Relaxed structures from a DFT study of As on N's site at the threading mixed (a+c) dislocation in GaN (P63mc)

They can include metastable forms and reference structures, such as a clean host or a free molecule. Learned potentials proposed many of the starting structures, and made any amorphous part.

The defect in the dipole's cell (AsGa336N335, charge -2), relaxed in r2SCAN:
672
Lattice="19.2073 -19.3712 2.4399 18.9034 19.3712 -3.2153 0 0 10.3674" pbc="T T T"
N 13.757 12.046 -2.028
N 21.722 9.217 -1.762
N 16.987 11.986 -1.803
N 23.354 11.998 -1.775
N 20.194 11.983 -1.721
N 15.519 14.832 -1.699
N 18.767 14.766 -1.596
N 21.949 14.764 -1.602
Ga 28.044 7.452 -1.523
Ga 13.698 10.157 -1.474
Ga 26.457 10.165 -1.371
N 20.644 17.539 -1.395
N 17.461 17.571 -1.394
Ga 15.307 7.285 -1.342
Ga 26.612 4.724 -1.161
Ga 24.913 7.43 -1.211
Ga 16.911 10.116 -1.223
Ga 23.308 10.162 -1.168
Ga 15.368 12.943 -1.209
Ga 24.95 12.918 -1.17
Ga 18.553 7.348 -1.12
Ga 21.758 7.392 -1.082
Ga 20.126 10.134 -1.12
Ga 18.595 12.897 -1.071
Ga 21.791 12.909 -1.058
Ga 23.497 4.657 -0.963
Ga 28.579 2.088 -0.858
Ga 20.327 4.614 -0.92
Ga 17.172 15.691 -0.927
Ga 20.383 15.674 -0.894
Ga 25.426 1.932 -0.757
Ga 32.197 1.238 -0.65
Ga 22.276 1.872 -0.668
Ga 19.084 18.448 -0.676
Ga 35.336 0.96 -0.619
Ga 19.121 1.826 -0.639
N 32.568 4.782 -0.393
N 7.085 4.647 -0.261
Ga 12.843 0.539 -0.122
Ga 34.164 3.77 -0.129
N 10.359 4.576 -0.088
Ga 9.881 0.844 0.045
N 8.868 7.404 -0.038
Ga 29.369 -3.518 0.079
Ga 3.574 0.923 0.074
Ga 6.736 0.917 0.059
N 10.539 10.223 0.149
N 29.553 4.811 0.234
N 31.361 -4.382 0.271
Ga 16.777 -3.798 0.307
Ga 5.448 3.702 0.28
N 12.126 7.312 0.262
Ga 8.657 3.67 0.351
N 13.738 4.393 0.442
N 27.983 7.48 0.416
Ga 7.216 6.481 0.471
N 13.751 10.142 0.487
Ga 11.929 3.578 0.581
N 15.34 7.261 0.627
N 26.412 10.189 0.572
N 12.203 -4.771 0.728
Ga 31.185 4.07 0.687
Ga 10.431 6.42 0.67
N 24.889 7.43 0.734
N 16.936 10.112 0.741
Ga 15.395 -6.588 0.829
N 26.579 4.712 0.779
N 18.569 7.326 0.841
N 20.127 10.135 0.836
N 23.286 10.172 0.781
N 15.417 12.959 0.753
N 24.909 12.95 0.778
N 10.648 -7.435 0.884
Ga 31.317 -6.259 0.872
N 17.117 4.496 0.932
Ga 29.61 6.608 0.865
N 21.756 7.382 0.871
Ga 12.095 9.21 0.921
N 18.604 12.916 0.887
N 21.771 12.932 0.894
N 33.467 -1.668 1.027
N 20.345 4.585 1.039
N 23.497 4.643 0.987
N 17.203 15.732 1.021
N 28.616 2.038 1.091
Ga 13.679 6.288 1.057
Ga 28.024 9.277 1.054
N 20.369 15.711 1.058
N 7.56 -7.384 1.242
Ga 13.844 -4.057 1.186
N 25.43 1.924 1.198
Ga 15.296 9.158 1.241
Ga 13.733 12.035 1.188
Ga 12.28 -6.583 1.335
N 9.232 -4.665 1.275
N 30.269 -0.481 1.322
N 35.355 1.021 1.341
N 32.227 1.353 1.289
N 15.988 1.643 1.347
N 19.14 1.783 1.318
N 22.291 1.848 1.287
Ga 26.501 6.546 1.293
Ga 24.885 9.255 1.341
N 19.063 18.496 1.277
Ga 33.091 -3.567 1.35
Ga 28.187 3.86 1.36
Ga 16.958 6.391 1.423
Ga 18.522 9.196 1.438
Ga 16.961 11.977 1.424
Ga 10.698 -9.24 1.495
N 6.175 -4.605 1.514
N 27.215 -0.733 1.457
Ga 23.366 6.492 1.509
Ga 21.724 9.229 1.469
Ga 20.178 11.977 1.508
Ga 23.354 11.994 1.46
Ga 15.511 14.801 1.538
N 11.198 -1.985 1.569
N 21.031 -0.956 1.625
N 24.162 -0.899 1.558
Ga 15.571 3.52 1.578
Ga 25.113 3.765 1.641
Ga 20.189 6.451 1.553
Ga 18.748 14.749 1.622
Ga 21.932 14.749 1.627
N 8.062 -1.848 1.698
N 14.746 -1.368 1.699
N 17.871 -1.053 1.707
Ga 18.793 3.653 1.736
Ga 21.979 3.707 1.746
Ga 9.171 -6.504 1.785
N 4.906 -1.828 1.784
Ga 35.123 -0.872 1.778
N 12.821 0.569 1.808
N 34.143 3.867 1.806
Ga 17.443 17.529 1.828
Ga 20.617 17.516 1.831
Ga 10.834 -3.823 1.856
N 22.943 -3.704 1.89
N 26.038 -3.642 1.855
N 29.03 -3.351 1.893
Ga 32.075 -0.598 1.856
Ga 27.084 1.107 1.904
N 19.828 -3.747 1.994
N 3.6 0.946 2.029
N 6.759 0.942 2.013
N 9.893 0.883 1.996
Ga 20.776 0.916 2.048
Ga 23.928 0.968 1.987
Ga 30.332 1.463 1.951
N 23.073 -14.723 2.137
N 24.794 -6.461 2.139
Ga 7.776 -3.706 2.148
Ga 28.877 -1.514 2.117
Ga 17.646 0.836 2.092
Ga 33.84 2.006 2.114
N 19.902 -14.723 2.2
N 21.604 -6.491 2.167
N 16.749 -3.882 2.243
Ga 14.643 0.58 2.248
N 5.473 3.723 2.238
N 21.629 -11.983 2.273
N 24.829 -11.968 2.263
N 23.263 -9.231 2.253
N 26.486 -9.199 2.325
N 28.044 -6.405 2.278
Ga 4.646 -3.688 2.28
Ga 22.664 -1.833 2.33
Ga 25.805 -1.762 2.267
N 8.684 3.7 2.313
N 16.783 -14.661 2.384
N 18.474 -11.973 2.432
N 20.088 -9.252 2.352
N 18.462 -6.541 2.361
Ga 19.521 -1.881 2.415
Ga 12.87 -1.396 2.408
Ga 9.705 -1.001 2.397
N 7.236 6.494 2.431
Ga 19.612 -18.453 2.548
Ga 16.372 -2.036 2.524
Ga 3.353 -0.921 2.516
Ga 6.525 -0.927 2.47
N 11.955 3.594 2.535
N 31.066 3.798 2.502
N 16.936 -9.26 2.614
Ga 24.564 -4.581 2.61
Ga 27.703 -4.49 2.566
N 10.461 6.424 2.636
Ga 21.478 -15.684 2.738
N 15.337 -11.938 2.747
Ga 21.441 -4.625 2.659
Ga 11.556 1.702 2.726
Ga 8.383 1.822 2.743
Ga 5.214 1.855 2.731
Ga 18.336 -15.684 2.844
Ga 23.229 -7.373 2.823
N 15.336 -6.561 2.767
N 31.428 -6.295 2.845
Ga 18.364 -4.687 2.843
Ga 2.044 1.846 2.753
N 29.546 6.557 2.802
Ga 20.063 -12.923 2.945
Ga 23.226 -12.905 2.862
Ga 21.696 -10.155 2.935
Ga 24.878 -10.119 2.915
Ga 20.08 -7.415 2.937
Ga 26.448 -7.315 2.887
Ga 32.676 4.688 2.855
N 12.126 9.169 2.894
N 13.789 -9.239 3.007
N 13.722 -3.778 3.004
Ga 7.101 4.623 2.959
N 13.74 6.28 3.036
N 27.976 9.252 2.994
Ga 18.551 -10.169 3.115
Ga 28.099 -10.089 3.06
Ga 10.358 4.534 3.124
N 13.847 11.878 3.144
Ga 16.938 -12.894 3.176
N 12.208 -11.891 3.188
Ga 16.964 -7.445 3.229
Ga 29.742 -7.218 3.196
N 26.447 6.505 3.236
Ga 8.856 7.396 3.176
N 15.366 9.1 3.21
N 12.217 -6.526 3.274
Ga 15.309 -4.725 3.325
N 33.238 -3.502 3.299
N 28.09 3.772 3.298
N 24.861 9.24 3.287
Ga 10.509 10.221 3.349
Ga 15.414 -10.149 3.443
N 10.642 -9.203 3.436
N 17 6.353 3.389
N 18.553 9.179 3.398
N 21.727 9.215 3.421
N 17.014 11.967 3.385
N 23.36 11.996 3.409
N 15.536 3.513 3.527
Ga 29.697 4.756 3.482
N 20.188 6.423 3.51
N 23.338 6.46 3.458
Ga 12.079 7.29 3.47
N 20.208 11.976 3.463
N 15.76 14.828 3.491
Ga 13.831 -12.81 3.585
N 25.052 3.711 3.587
N 18.849 14.759 3.58
N 21.979 14.761 3.579
Ga 13.841 -7.448 3.669
N 9.113 -6.461 3.728
N 35.123 -0.814 3.732
N 18.764 3.615 3.695
N 21.935 3.663 3.7
Ga 13.769 4.414 3.675
Ga 28.044 7.455 3.661
Ga 13.737 10.065 3.711
N 10.739 -3.739 3.79
N 32.084 -0.57 3.795
Ga 15.322 7.255 3.842
Ga 26.458 10.166 3.812
N 20.66 17.542 3.789
N 17.496 17.58 3.791
Ga 12.27 -10.109 3.863
Ga 31.584 -4.436 3.901
N 23.87 0.917 3.944
N 27.035 1.043 3.864
N 30.288 1.395 3.891
Ga 15.38 12.947 3.933
Ga 12.352 -4.728 3.975
N 17.6 0.79 4.042
N 20.725 0.865 4.002
Ga 26.612 4.728 4.022
Ga 24.914 7.431 3.972
Ga 16.92 10.103 3.958
Ga 23.31 10.161 4.015
Ga 24.954 12.918 4.013
Ga 10.714 -7.417 4.129
N 7.714 -3.656 4.093
N 28.863 -1.548 4.054
N 33.849 2.091 4.063
Ga 17.087 4.542 4.148
Ga 18.558 7.342 4.063
Ga 21.76 7.391 4.102
Ga 20.132 10.13 4.063
Ga 18.61 12.896 4.105
Ga 21.799 12.908 4.123
N 4.605 -3.647 4.229
N 25.763 -1.819 4.226
N 14.606 0.548 4.181
Ga 23.497 4.659 4.222
N 22.614 -1.885 4.285
Ga 33.466 -1.749 4.256
N 12.817 -1.327 4.343
Ga 28.577 2.103 4.325
Ga 20.328 4.613 4.264
Ga 17.292 15.695 4.263
Ga 20.425 15.674 4.29
Ga 29.447 -3.422 4.376
N 19.47 -1.938 4.369
N 6.474 -0.88 4.426
N 9.649 -0.949 4.356
Ga 25.419 1.944 4.433
N 19.635 -18.421 4.504
Ga 7.586 -7.385 4.483
Ga 9.263 -4.691 4.519
N 27.779 -4.511 4.543
N 16.37 -2.116 4.474
N 3.314 -0.877 4.47
Ga 32.201 1.259 4.539
Ga 19.122 1.824 4.545
Ga 22.275 1.874 4.517
Ga 19.103 18.456 4.506
N 21.398 -4.668 4.609
N 24.569 -4.615 4.567
Ga 30.285 -0.479 4.594
Ga 35.337 0.964 4.564
Ga 15.972 1.718 4.57
N 21.497 -15.661 4.691
Ga 6.17 -4.621 4.749
Ga 27.271 -0.746 4.721
N 11.496 1.783 4.684
N 2.005 1.889 4.706
N 5.175 1.894 4.685
N 8.348 1.868 4.699
N 18.344 -15.647 4.794
N 23.234 -12.889 4.816
N 23.207 -7.389 4.777
N 26.462 -7.323 4.848
N 18.287 -4.746 4.787
Ga 11.147 -2.073 4.803
Ga 24.17 -0.875 4.791
N 32.571 4.785 4.794
N 20.056 -12.905 4.894
N 21.68 -10.154 4.885
N 24.884 -10.116 4.872
N 20.033 -7.435 4.884
Ga 8.032 -1.881 4.925
Ga 14.723 -1.284 4.938
Ga 17.86 -0.992 4.931
Ga 21.025 -0.921 4.855
N 7.084 4.642 4.921
N 28.121 -10.103 5.026
Ga 4.879 -1.85 5.012
N 16.912 -12.865 5.117
N 18.515 -10.166 5.059
Ga 22.965 -3.672 5.125
Ga 26.162 -3.616 5.097
Ga 12.844 0.538 5.062
Ga 34.166 3.774 5.058
N 10.36 4.571 5.096
N 8.866 7.392 5.144
N 16.895 -7.474 5.171
N 29.777 -7.262 5.176
Ga 19.833 -3.708 5.23
Ga 9.882 0.843 5.229
Ga 6.736 0.916 5.242
Ga 18.087 -17.515 5.257
N 15.19 -4.815 5.262
Ga 3.574 0.922 5.257
N 10.538 10.189 5.324
Ga 19.951 -14.76 5.434
Ga 23.106 -14.749 5.366
N 15.36 -10.16 5.384
Ga 21.616 -6.462 5.397
Ga 24.802 -6.422 5.357
N 29.552 4.81 5.42
N 12.129 7.301 5.446
N 13.77 -12.834 5.525
Ga 21.661 -11.991 5.506
Ga 24.842 -11.968 5.487
Ga 23.277 -9.212 5.483
Ga 26.487 -9.167 5.542
Ga 28.074 -6.299 5.502
Ga 16.778 -3.798 5.491
Ga 5.448 3.699 5.463
Ga 8.657 3.668 5.535
Ga 16.855 -14.715 5.624
Ga 20.119 -9.241 5.589
N 13.766 -7.48 5.608
Ga 18.49 -6.512 5.601
N 32.252 -4.817 5.615
N 13.741 4.387 5.628
N 27.982 7.479 5.6
Ga 18.527 -11.992 5.67
Ga 7.214 6.474 5.654
N 13.764 10.104 5.686
N 12.208 -10.132 5.802
Ga 11.93 3.575 5.765
N 15.347 7.248 5.815
N 26.413 10.189 5.756
Ga 16.986 -9.27 5.856
N 12.205 -4.77 5.912
Ga 31.184 4.07 5.867
Ga 10.43 6.414 5.855
N 24.89 7.428 5.918
N 16.94 10.102 5.925
N 15.417 12.943 5.918
Ga 15.405 -11.974 5.989
Ga 15.397 -6.588 6.012
N 26.58 4.707 5.963
Ga 29.609 6.607 6.049
N 18.572 7.322 6.026
N 20.13 10.132 6.02
N 23.287 10.171 5.965
N 24.909 12.951 5.962
N 10.65 -7.434 6.068
Ga 31.476 -6.417 6.116
N 17.122 4.491 6.118
N 21.759 7.379 6.055
Ga 12.094 9.195 6.107
N 18.607 12.914 6.068
N 21.773 12.931 6.077
N 33.506 -1.693 6.222
N 20.349 4.581 6.224
N 23.504 4.635 6.173
Ga 13.68 6.282 6.242
Ga 28.024 9.276 6.238
N 17.227 15.728 6.225
N 20.376 15.71 6.246
Ga 13.848 -9.271 6.251
N 28.622 2.035 6.274
Ga 12.277 -11.932 6.431
N 7.563 -7.384 6.425
Ga 13.845 -4.056 6.37
N 25.451 1.9 6.389
Ga 15.305 9.141 6.432
Ga 13.758 11.985 6.373
Ga 12.281 -6.583 6.518
N 9.236 -4.665 6.459
N 30.275 -0.436 6.516
N 35.369 1.023 6.524
N 32.248 1.349 6.477
N 15.991 1.641 6.531
N 19.145 1.78 6.503
N 22.301 1.841 6.473
Ga 28.184 3.853 6.547
Ga 26.501 6.542 6.477
Ga 24.885 9.254 6.525
N 19.067 18.498 6.462
Ga 33.345 -3.631 6.57
Ga 16.962 6.385 6.61
Ga 18.526 9.192 6.621
Ga 16.964 11.97 6.593
Ga 23.355 11.994 6.643
Ga 10.699 -9.239 6.678
N 6.186 -4.606 6.696
N 24.194 -0.914 6.745
N 27.298 -0.806 6.669
Ga 20.192 6.448 6.737
Ga 23.37 6.487 6.693
Ga 21.726 9.226 6.653
Ga 20.179 11.974 6.689
Ga 15.562 14.775 6.704
N 11.2 -1.984 6.753
N 21.044 -0.96 6.811
Ga 15.569 3.519 6.76
Ga 25.121 3.75 6.827
Ga 18.765 14.741 6.814
Ga 21.937 14.748 6.813
N 8.066 -1.847 6.882
N 14.748 -1.367 6.883
N 17.877 -1.054 6.892
Ga 18.796 3.651 6.921
Ga 21.984 3.702 6.93
Ga 9.174 -6.503 6.969
Ga 10.837 -3.822 7.04
As 29.869 -3.76 6.987
N 4.915 -1.827 6.967
Ga 35.148 -0.871 6.955
Ga 32.09 -0.619 7.021
N 12.823 0.57 6.992
N 34.145 3.865 6.993
Ga 17.449 17.533 7.015
Ga 20.62 17.516 7.017
N 22.978 -3.708 7.078
N 26.162 -3.681 7.065
Ga 27.119 1.068 7.087
Ga 30.351 1.476 7.141
N 18.053 -17.458 7.21
N 19.841 -3.748 7.179
N 3.605 0.948 7.212
N 6.763 0.944 7.196
N 9.895 0.884 7.18
Ga 20.782 0.913 7.233
Ga 23.941 0.956 7.173
N 23.071 -14.726 7.32
N 21.606 -6.491 7.349
N 24.795 -6.473 7.316
Ga 7.783 -3.705 7.332
Ga 28.983 -1.591 7.344
Ga 17.649 0.835 7.276
Ga 33.852 2.002 7.3
N 19.902 -14.723 7.383
N 24.825 -11.978 7.444
N 23.262 -9.233 7.437
N 16.754 -3.881 7.427
Ga 14.645 0.58 7.432
N 5.474 3.723 7.422
N 21.628 -11.984 7.457
N 20.088 -9.251 7.536
N 26.477 -9.229 7.503
N 18.464 -6.54 7.544
N 28.026 -6.476 7.477
Ga 4.663 -3.687 7.463
Ga 22.683 -1.836 7.515
Ga 25.842 -1.795 7.456
N 8.686 3.702 7.497
N 16.784 -14.659 7.567
N 18.474 -11.972 7.615
Ga 19.529 -1.882 7.599
Ga 12.871 -1.395 7.592
Ga 9.707 -1 7.581
N 7.235 6.492 7.615
Ga 19.612 -18.454 7.73
Ga 16.376 -2.035 7.708
Ga 3.363 -0.918 7.7
Ga 6.53 -0.925 7.654
N 11.956 3.598 7.72
N 31.063 3.784 7.684
N 16.936 -9.258 7.798
Ga 21.46 -4.624 7.841
Ga 24.617 -4.589 7.781
N 10.464 6.432 7.821
Ga 21.477 -15.686 7.921
N 15.337 -11.936 7.931
Ga 27.826 -4.559 7.893
Ga 11.558 1.704 7.911
Ga 2.05 1.849 7.937
Ga 8.386 1.824 7.926
Ga 5.217 1.856 7.915
Ga 18.336 -15.683 8.028
Ga 23.223 -12.909 8.045
Ga 23.227 -7.373 8.005
N 15.337 -6.561 7.951
Ga 18.371 -4.686 8.026
Ga 32.674 4.681 8.037
N 29.545 6.552 7.986
Ga 20.062 -12.923 8.129
Ga 21.694 -10.156 8.118
Ga 24.87 -10.132 8.096
Ga 20.081 -7.413 8.12
Ga 26.425 -7.353 8.058
N 31.432 -6.428 8.073
Ga 7.102 4.622 8.144
N 12.121 9.195 8.08
Ga 28.092 -10.108 8.24
N 13.789 -9.239 8.191
N 13.724 -3.778 8.188
N 13.737 6.293 8.219
N 27.974 9.251 8.178
Ga 18.551 -10.168 8.298
Ga 10.36 4.539 8.308
Ga 16.938 -12.893 8.36
N 12.208 -11.891 8.372
Ga 16.965 -7.444 8.412
Ga 29.705 -7.279 8.377
N 26.446 6.501 8.42
Ga 8.854 7.394 8.362
N 15.33 9.155 8.4
N 12.217 -6.525 8.458
Ga 15.312 -4.724 8.508
N 33.287 -3.547 8.525
N 28.089 3.761 8.486
N 24.858 9.239 8.471
Ga 10.497 10.219 8.544
Ga 15.414 -10.148 8.627
N 10.642 -9.203 8.62
N 16.987 6.371 8.574
N 23.336 6.458 8.642
N 18.542 9.189 8.582
Ga 31.571 -4.502 8.706
N 15.533 3.518 8.708
Ga 29.695 4.75 8.665
N 20.183 6.426 8.694
Ga 12.082 7.306 8.656
Ga 13.832 -12.808 8.77
N 25.054 3.702 8.771
Ga 13.841 -7.447 8.852
N 9.113 -6.46 8.912
N 35.127 -0.82 8.911
N 18.76 3.62 8.879
N 21.934 3.662 8.883
Ga 13.768 4.423 8.859
Ga 12.269 -10.109 9.047
N 10.739 -3.738 8.974
N 32.088 -0.593 8.962
N 27.047 1.014 9.04
N 23.872 0.909 9.128
N 30.283 1.365 9.079
Ga 12.353 -4.727 9.159
N 17.599 0.791 9.225
N 20.725 0.864 9.185
N 33.844 2.082 9.25
Ga 10.714 -7.417 9.313
N 7.715 -3.655 9.277
N 28.905 -1.705 9.33
Ga 17.08 4.552 9.33
N 4.608 -3.646 9.414
N 25.768 -1.839 9.406
Ga 33.476 -1.758 9.433
N 14.606 0.549 9.364
N 22.617 -1.889 9.468
N 12.817 -1.326 9.527
N 9.649 -0.949 9.54
N 19.47 -1.938 9.552
N 6.474 -0.879 9.61
N 19.645 -18.415 9.687
Ga 7.586 -7.385 9.667
Ga 9.263 -4.691 9.703
N 24.567 -4.631 9.734
N 16.37 -2.116 9.657
N 3.316 -0.876 9.654
N 21.396 -4.67 9.79
N 27.806 -4.585 9.843
Ga 30.291 -0.522 9.764
Ga 15.972 1.721 9.753
N 21.498 -15.659 9.875
Ga 6.171 -4.621 9.934
Ga 27.293 -0.776 9.896
N 11.496 1.785 9.868
N 2.006 1.89 9.891
N 5.176 1.896 9.87
N 8.348 1.87 9.883
N 18.346 -15.645 9.977
N 23.231 -12.893 9.999
N 23.196 -7.394 9.961
N 26.418 -7.361 10.024
N 18.286 -4.746 9.969
Ga 11.147 -2.072 9.987
Ga 21.026 -0.922 10.038
Ga 24.176 -0.882 9.974
N 20.055 -12.905 10.078
N 21.675 -10.156 10.069
N 24.872 -10.129 10.055
N 20.029 -7.436 10.068
Ga 8.032 -1.88 10.109
Ga 14.723 -1.283 10.121
Ga 17.86 -0.991 10.114
N 18.513 -10.167 10.243
N 28.112 -10.108 10.21
Ga 4.88 -1.85 10.196
N 16.911 -12.865 10.301
Ga 22.965 -3.677 10.304
Ga 26.137 -3.626 10.285
Ga 18.095 -17.513 10.44
N 16.892 -7.475 10.354
N 29.724 -7.281 10.354
N 15.189 -4.816 10.445
Ga 19.833 -3.709 10.412
Ga 24.785 -6.43 10.546
Ga 19.952 -14.76 10.618
Ga 23.106 -14.75 10.55
N 15.358 -10.162 10.568
Ga 21.61 -6.463 10.582
N 13.767 -12.839 10.709
Ga 21.659 -11.993 10.69
Ga 24.838 -11.975 10.672
Ga 23.271 -9.216 10.666
Ga 26.47 -9.19 10.73
Ga 28.01 -6.394 10.688
Ga 16.857 -14.715 10.808
Ga 20.116 -9.242 10.773
N 13.764 -7.481 10.792
Ga 18.487 -6.512 10.785
Ga 18.526 -11.992 10.854
N 12.206 -10.134 10.986
Ga 16.984 -9.271 11.04
Ga 15.403 -11.977 11.172
Ga 13.847 -9.272 11.435
Ga 12.276 -11.935 11.615
N 18.052 -17.46 12.395
